Relaxed structures: amorphous SiO2/HfO2 with an oxide layer of 50% Sr and 50% U

Each slab has the added oxide between SiO2 below and HfO2 above. Learned potentials melted, quenched and relaxed it. DFT then relaxed only its middle, for up to 12 steps.

A slab (Hf24O112Si24Sr4U4), relaxed in r2SCAN:
168
Lattice="10.5 0 0 0 10.5 0 0 0 30" pbc="T T F"
O 4.412 6.795 5.282
O 7.144 5.593 5.383
O 6.762 8.245 5.421
O 9.366 8.758 5.43
O 7.743 0.365 5.616
O 1.712 7.989 5.612
O 1.966 5.513 5.818
Si 6.051 6.814 5.797
O 9.973 4.476 5.864
Si 2.872 6.86 6.002
Si 7.913 9.271 6.01
O 7.751 3.126 6.161
Si 8.308 4.665 6.187
Si 0.274 8.526 6.25
O 5.55 1.588 6.291
Si 7.18 1.645 6.491
Si 0.908 4.649 6.724
O 0.64 10.018 6.741
O 3.124 0.401 6.842
O 1.903 3.441 7.247
Si 4.538 0.977 7.409
O 5.881 6.712 7.409
O 10.245 7.582 7.449
O 8.402 5.485 7.584
O 3.268 7.054 7.58
Si 1.796 0.036 7.712
O 7.734 9.245 7.659
O 4.245 4.676 7.784
O 7.498 1.3 8.069
O 0.429 5.288 8.156
Si 4.544 6.226 8.167
Si 9.655 6.299 8.234
Si 3.195 3.532 8.259
O 5.365 10.351 8.26
O 4.045 2.17 8.367
O 1.057 1.199 8.607
Si 6.973 10.341 8.618
O 2.264 9.379 8.758
O 2.413 3.325 9.723
O 4.673 6.545 9.715
O 9.286 6.795 9.675
Si 1.321 2.081 9.96
O 7.671 9.849 10.016
O 10.48 9.588 10.435
Si 1.679 9.691 10.368
O 0.048 2.788 10.657
O 2.008 0.831 10.811
O 5.277 4.373 11.03
O 6.976 6.341 10.998
Si 8.541 6.428 11.038
Si 8.953 9.531 11.037
Si 5.372 5.933 11.1
O 2.491 8.783 11.374
Sr 4.234 2.494 11.568
O 9.278 5.06 11.565
O 8.157 2.618 11.71
O 8.747 7.972 11.74
Si 9.552 3.431 11.815
O 6.064 0.823 11.888
O 8.659 0.102 12.215
O 4.726 6.835 12.27
Si 7.496 1.292 12.444
Sr 4.815 9.239 12.534
Sr 2.311 6.577 12.562
O 2.725 4.193 12.669
O 10.236 3.275 13.264
O 0.337 8.512 13.354
O 7.288 1.748 14.005
O 0.312 0.836 14.142
O 4.439 2.815 14.145
Si 3.072 3.73 14.147
O 3.099 10.169 14.076
O 9.555 6.29 14.154
U 8.75 7.882 14.226
O 7.419 9.104 14.16
Si 0.373 2.41 14.511
U 1.379 9.581 14.682
O 1.929 2.776 14.758
O 3.205 5.043 15.126
O 2.534 7.586 15.088
Hf 6.006 2.39 15.325
O 6.073 4.65 15.349
O 10.056 8.878 15.699
O 7.437 6.903 15.808
O 10.18 2.787 15.904
Si 2.547 6.246 15.984
O 0.99 5.861 16.312
O 5.877 0.699 16.381
O 1.506 10.264 16.637
O 7.385 3.151 16.728
U 7.059 5.291 16.841
O 4.168 2.75 16.969
O 9.08 0.618 17.148
O 9.282 4.839 17.436
O 3.367 6.271 17.42
Hf 9.173 2.595 17.562
Si 0.031 5.891 17.604
Hf 10.333 9.463 17.69
Hf 7.159 0.148 17.819
O 9.799 7.308 17.89
Sr 3.525 0.294 17.953
U 3.714 3.729 18.506
O 5.733 4.434 18.523
O 8.352 9.176 18.548
O 7.052 6.435 18.581
O 1.561 8.456 18.609
O 2.135 2.436 18.84
O 7.393 1.759 18.918
O 1.107 5.635 18.86
O 5.667 9.787 18.868
Hf 2.894 7.102 19.278
O 0.235 0.047 19.416
O 9.89 2.784 19.385
O 4.564 2.12 19.673
Hf 8.503 7.518 19.651
O 4.795 7.188 19.93
O 3.775 4.943 20.029
O 8.948 5.588 20.192
O 3.361 9.172 20.154
Hf 6.023 5.616 20.28
Hf 0.87 2.121 20.414
Hf 6.281 2.065 20.548
Hf 1.222 9.232 20.581
O 10.127 7.851 20.664
Hf 5.322 9.049 20.657
Hf 0.283 5.685 20.76
O 1.355 3.939 21.142
O 6.769 3.924 21.135
O 1.922 7.128 21.075
O 6.949 7.493 21.052
O 6.623 0.228 21.199
O 1.845 0.519 21.254
O 0.442 2.144 22.789
O 5.688 2.145 22.813
O 0.441 5.643 22.789
O 5.687 5.644 22.812
O 0.44 9.143 22.789
O 5.687 9.144 22.813
O 2.97 2.137 22.998
O 8.215 2.146 22.997
O 2.969 5.639 22.995
O 8.214 5.644 22.997
O 2.97 9.139 22.998
O 8.212 9.145 22.999
Hf 1.855 0.388 23.277
Hf 7.1 0.395 23.294
Hf 1.855 3.888 23.274
Hf 7.1 3.894 23.295
Hf 1.855 7.389 23.274
Hf 7.1 7.393 23.294
Hf 4.435 2.138 24.396
Hf 9.692 2.143 24.377
Hf 4.434 5.638 24.394
Hf 9.692 5.642 24.376
Hf 4.435 9.138 24.396
Hf 9.691 9.143 24.377
O 0.483 0.393 24.744
O 0.486 3.89 24.745
O 0.484 7.394 24.743
O 3.287 0.388 24.817
O 5.73 0.392 24.768
O 8.544 0.396 24.811
O 3.287 3.888 24.812
O 5.731 3.892 24.77
O 8.546 3.895 24.813
O 3.287 7.388 24.812
O 5.731 7.39 24.769
O 8.545 7.393 24.811

A slab (Hf24O112Si24Sr4U4), relaxed in r2SCAN:
168
Lattice="10.5 0 0 0 10.5 0 0 0 30" pbc="T T F"
O 4.008 6.889 5.381
O 0.987 2.714 5.519
O 1.86 5.415 5.507
O 1.375 8.033 5.565
O 0.278 0.039 5.711
O 5.607 4.732 5.751
O 6.736 7.254 5.766
O 9.162 8.438 5.919
Si 2.464 6.873 5.978
O 5.872 1.86 6.102
Si 0.933 4.253 6.14
Si 5.41 6.345 6.075
O 9.908 4.815 6.246
Si 0.179 8.973 6.218
Si 1.073 1.298 6.37
O 6.916 9.828 6.364
O 2.594 0.757 6.592
Si 6.163 3.413 6.568
O 7.766 3.491 6.587
Si 7.649 8.38 6.556
Si 6.219 0.589 7.099
Si 8.824 4.387 7.386
O 2.664 7.051 7.597
O 1.383 4.031 7.67
O 5.21 6.527 7.673
O 4.829 0.07 7.795
O 0.377 8.959 7.816
O 0.527 1.597 7.9
Si 3.307 0.58 8.047
O 5.564 3.476 8.069
O 8.032 5.595 8.066
O 7.292 1.156 8.211
O 7.77 8.082 8.167
Si 3.836 6.4 8.524
Si 0.557 3.048 8.649
O 9.531 3.603 8.627
O 3.46 4.846 8.647
O 3.392 2.081 8.669
Si 4.21 3.451 8.933
O 2.446 10.055 9.009
Si 8.218 6.807 9.095
Si 0.805 9.598 9.208
Si 8.271 0.582 9.442
O 9.816 6.897 9.375
O 9.828 10.418 9.548
O 4.048 7.021 10.011
O 8.396 1.959 10.227
O 1.028 3.268 10.179
O 7.296 10.066 10.266
O 1.028 8.505 10.395
O 4.633 3.54 10.492
O 7.534 6.512 10.513
Si 0.041 7.256 10.768
O 4.889 9.244 11.133
O 0.783 5.845 11.25
O 5.446 1.233 11.373
Si 0.438 4.212 11.414
Si 6.108 10.26 11.383
O 9.32 4.061 11.453
Si 4.435 7.715 11.452
Si 8.419 2.716 11.625
Si 5.395 2.811 11.706
O 6.932 3.33 11.913
O 9.491 7.843 11.864
O 5.76 7.062 12.228
O 3.253 7.547 12.524
O 9.007 1.667 12.687
U 7.624 6.396 12.742
O 6.945 10.023 12.745
O 1.114 3.708 12.761
O 4.569 3.275 13.016
U 8.992 9.823 13.088
Sr 2.83 5.242 13.229
O 0.416 10.045 13.294
O 9.065 5.663 13.584
O 6.482 5.203 13.987
O 8.201 8.137 14.049
Sr 2.505 9.069 14.298
O 4.676 10.296 14.317
Sr 0.199 2.056 14.377
Hf 5.367 3.797 14.798
O 8.939 0.072 14.871
O 6.594 2.032 14.906
O 3.747 4.684 15.452
O 8.935 3.257 15.636
O 4.043 2.211 15.693
U 5.116 0.422 16.042
Si 7.564 2.583 16.102
O 1.144 3.609 16.082
O 5.74 6.708 16.316
O 0.837 9.024 16.317
O 0.813 6.373 16.361
Sr 8.619 8.705 16.421
Hf 9.966 4.848 16.533
O 3.354 10.006 16.459
O 6.485 3.765 16.716
O 8.243 5.985 16.83
O 6.314 9.511 16.808
Hf 2.923 3.368 16.886
O 7.488 1.564 17.331
Si 0.915 7.688 17.283
U 6.373 6.038 17.847
Hf 1.797 10.256 17.897
O 2.694 1.603 17.955
O 10.09 7.821 18.223
O 2.192 8.063 18.189
O 0.023 0.578 18.259
O 4.298 4.161 18.261
O 10.046 4.306 18.32
O 5.242 0.877 18.439
O 4.893 7.839 18.54
Hf 6.342 2.701 18.759
O 7.422 7.626 18.917
Hf 6.168 9.399 18.939
O 7.151 4.732 19.182
O 7.995 9.945 19.556
O 2.64 9.967 19.706
O 7.957 2.401 19.788
Hf 9.459 0.87 19.895
Hf 3.482 7.812 19.95
Hf 3.643 1.223 20.007
Hf 9.126 4.215 20.044
O 2.369 6.139 19.981
Hf 9.172 8.014 19.988
Hf 3.531 4.594 20.15
O 2.585 2.819 20.273
O 5.196 2.645 20.436
O 10.31 2.663 20.542
O 4.911 6.14 20.494
O 9.787 6.142 20.48
O 5.051 9.639 20.531
O 10.333 9.593 20.549
O 9.087 0.907 22.146
O 9.09 4.409 22.143
O 9.087 7.918 22.143
O 3.837 0.904 22.157
O 3.836 4.403 22.157
O 3.833 7.911 22.158
O 1.118 0.908 22.349
O 1.119 4.406 22.345
O 6.365 4.408 22.343
O 6.362 7.908 22.345
O 6.365 0.905 22.351
O 1.116 7.91 22.35
Hf 0.004 2.656 22.628
Hf 5.251 2.656 22.637
Hf 0.006 6.157 22.627
Hf 5.25 6.157 22.638
Hf 0.002 9.66 22.631
Hf 5.248 9.657 22.64
Hf 2.588 0.905 23.743
Hf 7.842 0.906 23.734
Hf 2.587 4.403 23.741
Hf 7.841 4.408 23.728
Hf 2.586 7.907 23.744
Hf 7.84 7.909 23.73
O 3.885 2.653 24.113
O 9.135 2.659 24.099
O 3.885 6.156 24.114
O 9.137 6.16 24.096
O 3.884 9.656 24.119
O 9.136 9.66 24.106
O 1.44 2.657 24.165
O 6.695 2.661 24.159
O 1.443 6.155 24.159
O 6.696 6.159 24.157
O 1.44 9.658 24.164
O 6.694 9.655 24.163

A slab (Hf24O112Si24Sr4U4), relaxed in r2SCAN:
168
Lattice="10.5 0 0 0 10.5 0 0 0 30" pbc="T T F"
O 7.545 0.778 5.402
O 10.329 0.141 5.518
O 1.851 8.677 5.63
O 4.796 1.503 5.746
O 2.401 5.958 5.848
O 2.276 0.732 5.896
O 6.737 3.185 5.914
Si 8.825 0.057 6.13
O 4.416 7.71 6.131
O 8.548 8.969 6.125
Si 6.364 1.635 6.159
Si 1.202 10.078 6.223
O 6.147 5.694 6.326
Si 2.773 7.508 6.283
O 2.776 3.269 6.406
Si 3.366 1.736 6.513
Si 2.027 4.667 6.815
O 0.393 4.509 6.862
Si 6.69 4.343 7.026
O 9.346 6.672 7.066
Si 5.548 6.995 7.087
Si 8.456 7.984 7.391
O 8.212 4.478 7.569
O 6.854 7.806 7.599
O 8.913 0.657 7.662
O 6.475 1.238 7.741
Si 9.656 5.201 7.677
O 0.888 9.844 7.814
O 2.497 7.604 7.883
O 3.584 1.217 8.028
O 5.593 3.934 8.168
O 2.55 5.073 8.304
O 4.798 6.534 8.447
Si 7.773 1.135 8.725
O 9.142 8.653 8.695
Si 3.217 6.475 8.793
Si 0.05 9.358 9.116
O 10.115 5.268 9.225
O 8.523 2.386 9.42
Si 3.527 1.528 9.636
Si 5.398 3.771 9.78
O 7.351 0.077 9.852
O 10.241 0.29 9.866
O 3.968 3.068 9.931
O 2.027 1.408 10.212
O 4.465 0.518 10.448
O 3.111 6.669 10.381
O 0.537 8.507 10.42
O 5.639 5.214 10.473
O 6.435 2.869 10.649
Si 9.541 5.449 10.729
Si 0.644 1.118 10.93
Si 8.033 2.69 10.922
O 8.343 6.542 10.909
O 8.595 4.175 11.313
Si 7.532 10.39 11.446
O 10.394 2.333 11.625
O 3.659 8.903 11.648
O 0.273 5.685 11.723
O 8.747 9.364 11.735
Si 3.582 7.315 11.801
Si 10.341 9.096 11.812
Si 4.534 10.278 11.922
O 8.002 1.42 11.985
U 6.795 5.697 12.13
O 6.154 9.889 12.076
O 0.666 10.484 12.197
O 4.987 6.853 12.467
O 2.447 6.793 12.862
Si 0.843 6.574 12.968
O 0.115 8.024 12.953
O 3.97 0.518 13.173
O 5.945 4.465 13.232
O 7.787 6.303 13.755
U 9.947 1.639 13.855
O 8.809 3.702 14.047
O 9.039 0.017 14.213
O 1.223 2.043 14.18
O 0.468 5.88 14.35
Sr 2.542 10.22 14.905
Sr 4.867 5.981 14.984
O 4.413 8.398 15.236
U 9 5.151 15.312
O 1.171 8.274 15.831
O 9.624 1.943 15.881
O 0.271 4.454 16.344
O 9.43 6.621 16.421
O 6.547 7.307 16.426
Sr 9.258 9.056 16.429
O 7.305 4.749 16.512
Hf 1.252 6.471 16.475
O 3.108 5.667 16.564
Sr 7.232 2.279 16.869
U 5.329 8.86 16.877
O 3.972 10.399 16.919
O 1.718 1.235 16.958
O 7.011 10.227 17.015
Hf 0.415 2.727 17.355
O 9.16 2.923 18.271
Hf 6.752 6.072 18.276
O 4.809 7.083 18.282
O 1.558 6.642 18.429
O 9.309 10.252 18.45
Hf 2.698 0.362 18.455
O 1.854 3.836 18.519
O 5.177 4.419 18.628
O 7.858 7.92 18.626
Hf 3.276 5.498 18.676
O 1.665 9.278 18.67
O 5.358 9.511 18.898
O 6.354 1.694 19.115
Hf 7.289 10.368 19.16
O 8.333 5.353 19.342
O 0.794 1.385 19.396
Si 10.037 0.358 19.761
O 3.447 1.742 19.788
Hf 5.157 3.015 20.135
Hf 8.672 3.384 20.161
Hf 1.557 7.985 20.191
O 8.748 1.228 20.275
Hf 1.805 2.975 20.347
O 6.375 6.598 20.338
O 3.275 6.782 20.292
Hf 4.922 8.045 20.327
Hf 8.406 7.248 20.442
O 10.336 7.048 20.483
O 3.408 4.171 20.689
O 6.833 3.829 20.848
O 10.487 3.894 20.78
O 3.34 9.317 20.795
O 6.997 9.251 20.8
O 0.008 9.695 20.768
O 1.629 2.897 22.435
O 5.13 2.896 22.432
O 8.633 2.898 22.43
O 1.622 8.148 22.427
O 5.131 8.146 22.427
O 8.641 8.148 22.427
O 1.629 0.175 22.622
O 5.13 0.172 22.623
O 8.632 0.175 22.619
O 1.628 5.422 22.623
O 5.129 5.421 22.624
O 8.63 5.424 22.619
Hf 3.377 4.307 22.917
Hf 6.88 4.308 22.914
Hf 10.378 4.305 22.915
Hf 3.377 9.561 22.911
Hf 6.883 9.559 22.909
Hf 10.38 9.556 22.913
Hf 1.629 1.641 24.017
Hf 5.131 1.643 24.014
Hf 8.632 1.641 24.012
Hf 1.627 6.895 24.012
Hf 5.13 6.894 24.011
Hf 8.632 6.894 24.01
O 3.38 0.495 24.438
O 6.881 0.494 24.437
O 10.38 0.491 24.44
O 3.38 2.936 24.39
O 6.882 2.936 24.385
O 10.376 2.934 24.389
O 3.378 5.747 24.439
O 6.88 5.746 24.438
O 10.377 5.742 24.439
O 3.376 8.187 24.379
O 6.882 8.186 24.379
O 10.381 8.185 24.39

A slab (Hf24O112Si24Sr4U4), relaxed in r2SCAN:
168
Lattice="10.5 0 0 0 10.5 0 0 0 30" pbc="T T F"
O 3.939 5.173 5.421
O 6.318 6.711 5.398
O 8.316 8.392 5.576
O 9.181 1.003 5.718
O 1.421 1.264 5.652
O 1.202 4.577 5.716
O 3.978 0.631 5.853
O 8.992 4.563 5.914
O 10.44 6.802 5.924
O 5.67 9.144 5.885
O 0.269 9.429 5.853
O 6.534 1.057 6.077
Si 5.37 5.598 6.089
Si 0.126 0.5 6.235
O 6.305 4.277 6.246
Si 6.825 8.054 6.159
Si 2.709 4.539 6.309
Si 9.786 8.22 6.283
Si 10.389 5.257 6.397
Si 5.329 0.082 6.527
Si 2.78 1.459 6.521
O 3.137 3.019 6.606
Si 7.97 1.132 6.799
Si 7.769 4.099 6.904
O 8.038 2.604 7.435
O 4.993 6.322 7.49
O 2.613 5.385 7.693
O 0.086 0.824 7.848
O 7.034 8.044 7.788
O 9.595 8.329 7.898
O 8.042 10.459 7.911
O 2.591 0.856 8.022
O 10.423 5.112 8.031
O 5.168 0.045 8.15
O 7.86 4.992 8.254
Si 3.793 6.082 8.533
Si 8.206 8.943 8.477
Si 1.27 0.757 8.949
O 3.13 7.527 8.985
Si 9.235 4.966 9.123
O 1.257 9.651 9.423
Si 4.825 0.208 9.701
O 4.422 5.315 9.806
O 4.64 1.804 10.041
Si 2.479 8.686 9.95
O 8.997 6.256 10.098
O 8.16 8.95 10.07
O 1.288 1.76 10.186
O 9.625 3.783 10.154
O 3.568 9.851 10.193
O 5.945 10.176 10.719
Si 5.141 5.383 11.258
O 6.643 6.006 11.292
O 2.131 7.917 11.346
O 0.885 5.403 11.465
Si 8.226 6.226 11.525
Si 4.639 2.38 11.554
Si 10.237 4.271 11.601
Si 8.474 9.157 11.628
O 9.911 9.868 11.748
Si 1.596 2.01 11.764
O 5.341 3.831 11.76
O 3.081 2.607 11.983
O 0.405 2.973 12.289
O 4.202 6.086 12.339
O 8.51 7.634 12.296
O 8.945 4.995 12.369
Si 5.87 10.302 12.37
O 1.564 0.645 12.628
O 5.453 1.412 12.559
O 7.473 9.969 12.608
U 2.052 6.478 12.883
Si 0.348 10.143 13.047
O 4.903 9.434 13.239
O 0.955 8.794 13.64
O 2.296 4.807 13.715
O 9.936 0.311 14.215
O 9.026 3.048 14.32
O 0.101 6.308 14.408
Sr 4.822 4.491 14.463
O 2.853 7.039 14.676
Sr 3.148 9.479 14.792
O 7.2 5.182 14.892
Sr 9.323 8.424 15.065
U 9.001 4.701 15.33
O 7.065 0.838 15.351
Hf 8.86 1.364 15.578
O 4.819 2.761 16.103
O 0.643 4.422 16.065
U 1.214 6.283 16.253
O 1.059 8.118 16.326
O 9.214 6.327 16.597
Hf 5.645 1.156 16.766
O 8.831 3.046 16.816
O 9.293 10.242 16.788
O 4.245 10.294 16.777
O 2.705 5.753 17.531
Sr 3.437 3.309 18.105
O 7.349 1.091 18.232
O 2.214 1.135 18.48
O 7.704 8.421 18.567
O 4.893 1.427 18.683
O 7.75 4.999 18.659
O 10.326 5.018 18.689
O 4.962 5.174 18.716
O 5.014 8.409 18.719
O 10.203 8.379 18.74
O 2.483 8.466 18.675
O 10.001 1.506 18.819
U 8.867 10.167 18.804
Hf 8.987 3.365 18.904
Hf 3.589 10.195 18.892
Hf 8.891 6.675 19.018
Hf 3.791 6.823 19.024
Hf 1.125 1.441 20.143
O 2.084 3.29 20.095
Hf 6.16 1.495 20.238
O 7.464 3.054 20.163
Hf 6.255 4.885 20.181
Hf 1.113 8.45 20.222
Hf 6.304 8.439 20.247
Hf 1.002 4.909 20.34
O 2.205 6.554 20.289
O 7.434 6.714 20.434
O 7.501 10.214 20.411
O 2.212 10.193 20.527
O 4.925 10.2 20.637
O 10.192 10.165 20.608
O 5.031 3.198 20.728
O 10.099 3.296 20.691
O 10.136 6.702 20.692
O 4.924 6.763 20.74
O 0.822 1.449 22.354
O 6.073 1.45 22.356
O 0.823 4.959 22.351
O 6.073 4.955 22.355
O 0.824 8.457 22.353
O 6.073 8.456 22.355
O 3.545 1.46 22.549
O 8.795 1.46 22.549
O 8.794 4.959 22.548
O 3.545 8.458 22.548
O 8.797 8.458 22.549
O 3.546 4.959 22.55
Hf 4.66 3.209 22.842
Hf 9.909 3.211 22.838
Hf 4.66 6.71 22.839
Hf 9.911 6.709 22.836
Hf 4.661 10.209 22.838
Hf 9.911 10.209 22.836
Hf 2.075 1.456 23.938
Hf 7.325 1.456 23.94
Hf 2.074 4.958 23.938
Hf 7.325 4.958 23.94
Hf 2.075 8.457 23.938
Hf 7.327 8.457 23.939
O 0.782 3.21 24.307
O 6.032 3.208 24.313
O 0.781 6.71 24.31
O 6.032 6.712 24.311
O 0.781 10.209 24.31
O 6.033 10.209 24.311
O 3.223 3.208 24.366
O 8.473 3.21 24.365
O 3.223 6.708 24.363
O 8.474 6.707 24.364
O 3.222 10.208 24.362
O 8.473 10.208 24.362

A slab (Hf24O112Si24Sr4U4), relaxed in r2SCAN:
168
Lattice="10.5 0 0 0 10.5 0 0 0 30" pbc="T T F"
O 1.486 5.811 5.217
O 1.448 0.438 5.511
O 2.027 2.975 5.473
O 0.643 8.482 5.573
O 9.312 0.175 5.891
O 3.98 1.221 5.888
Si 1.259 4.335 5.93
O 10.128 4.132 5.97
O 6.756 0.891 6.054
Si 1.515 7.2 6.126
O 5.111 9.277 6.134
Si 0.287 9.986 6.133
Si 2.407 1.551 6.206
O 3.102 7.544 6.34
Si 5.26 0.381 6.459
Si 8.188 0.898 6.866
Si 4.492 8.036 7.018
O 7.865 5.227 7.146
O 8.543 2.497 7.192
Si 9.067 4.085 7.225
O 5.612 6.841 7.213
O 1.867 4.511 7.433
O 0.76 6.857 7.532
O 2.063 1.444 7.837
O 0.387 9.993 7.756
Si 6.961 6.324 8.012
O 5.217 0.581 8.059
O 8.077 10.421 8.211
Si 0.943 5.465 8.353
O 7.754 7.709 8.445
O 10.018 4.666 8.476
O 4.125 8.691 8.474
Si 0.948 0.635 8.757
Si 7.745 9.157 9.184
Si 4.861 9.972 9.168
O 10.451 1.778 9.269
O 6.477 5.722 9.486
O 1.605 5.736 9.775
O 6.263 9.422 9.757
O 1.437 10.365 10.025
O 4.115 6.372 10.367
O 3.945 10.271 10.45
O 8.762 9.173 10.466
O 8.463 2.561 10.614
Si 10.012 2.098 10.791
Si 2.577 6.496 10.806
O 2.228 8.075 10.831
Si 5.6 5.946 10.857
Si 2.527 9.655 10.911
O 5.685 2.133 11.014
Si 7.239 2.015 11.52
O 0.517 3.09 11.573
O 10.012 0.726 11.673
O 5.377 4.654 11.791
Si 8.845 10.11 11.795
O 7.471 0.467 11.922
O 6.228 7.054 11.9
O 3.43 3.136 12.072
O 2.234 5.775 12.244
Si 5.258 3.114 12.284
O 2.284 10.206 12.416
O 7.05 3.058 12.747
U 1.898 3.512 13.153
O 9.079 9.338 13.203
O 3.459 7.969 13.257
Si 6.486 7.005 13.514
O 7.934 6.246 13.716
O 0.081 6.476 13.729
Si 2.895 9.408 13.661
O 5.031 2.375 13.774
Hf 2.057 6.736 14.049
O 5.407 6.098 14.306
O 6.615 8.464 14.28
O 0.497 3.725 14.35
O 4.02 10.307 14.377
O 2.574 1.979 14.452
Si 9.257 6.381 14.621
O 1.609 8.889 14.607
Si 4.089 1.442 14.715
O 2.833 5.021 14.73
O 7.695 0.816 14.922
Sr 7.451 3.286 15.117
U 8.261 9.58 15.143
O 9.119 7.797 15.538
O 9.169 5.25 15.791
O 3.293 7.49 16.028
O 0.842 6.679 16.143
O 4.658 1.388 16.189
U 4.487 5.779 16.211
O 5.403 4.109 16.314
O 10.195 10.227 16.274
Hf 0.427 4.406 16.746
U 1.123 8.485 16.674
Sr 4.927 9.436 16.705
O 9.352 2.876 16.846
O 5.909 6.894 16.901
O 1.382 2.685 16.952
O 7.397 9.563 17.141
O 2.294 9.912 17.208
Hf 10.436 1.383 17.41
O 2.373 5.229 17.445
Sr 3.571 2.75 17.807
Sr 8.013 5.982 18.22
O 10.325 4.831 18.614
O 4.611 5.14 18.738
O 1.536 7.983 18.701
O 9.484 8.049 18.726
O 4.146 0.628 18.921
O 9.169 0.644 18.909
O 4.002 8.123 19.013
O 1.274 0.996 19.093
Hf 8.007 9.389 19.089
Hf 2.822 6.198 19.164
Hf 2.669 9.805 19.413
O 6.946 7.615 19.607
O 5.965 2.871 19.931
O 2.447 4.299 20.001
O 6.436 9.991 20.243
Hf 10.403 0.761 20.542
Hf 5.238 1.105 20.511
Hf 4.592 4.228 20.539
Hf 0.374 4.571 20.543
Hf 0.033 7.847 20.495
Hf 5.312 8.101 20.547
O 1.437 6.416 20.673
O 1.211 9.583 20.784
O 9.947 2.721 20.895
O 9.43 6.103 20.982
O 4.235 6.277 21.01
O 9.162 9.566 20.988
O 3.799 2.466 21.139
O 3.973 9.714 21.067
O 5.236 0.907 22.69
O 10.483 0.917 22.678
O 5.24 4.41 22.688
O 10.485 4.414 22.682
O 5.24 7.902 22.693
O 10.487 7.911 22.683
O 2.709 0.903 22.874
O 7.955 0.917 22.882
O 2.709 4.402 22.876
O 7.958 4.419 22.887
O 2.713 7.901 22.881
O 7.958 7.914 22.885
Hf 3.826 2.654 23.168
Hf 9.071 2.667 23.167
Hf 3.828 6.15 23.171
Hf 9.073 6.166 23.171
Hf 3.826 9.653 23.173
Hf 9.07 9.666 23.165
Hf 1.236 0.905 24.262
Hf 6.487 0.912 24.276
Hf 1.237 4.403 24.266
Hf 6.487 4.412 24.278
Hf 1.238 7.903 24.267
Hf 6.489 7.91 24.28
O 5.193 2.662 24.645
O 10.443 2.662 24.638
O 10.441 6.161 24.644
O 10.44 9.666 24.636
O 2.385 2.651 24.689
O 7.636 2.664 24.698
O 2.382 6.15 24.69
O 5.19 6.154 24.653
O 7.635 6.166 24.704
O 2.381 9.652 24.69
O 5.19 9.659 24.651
O 7.633 9.664 24.695
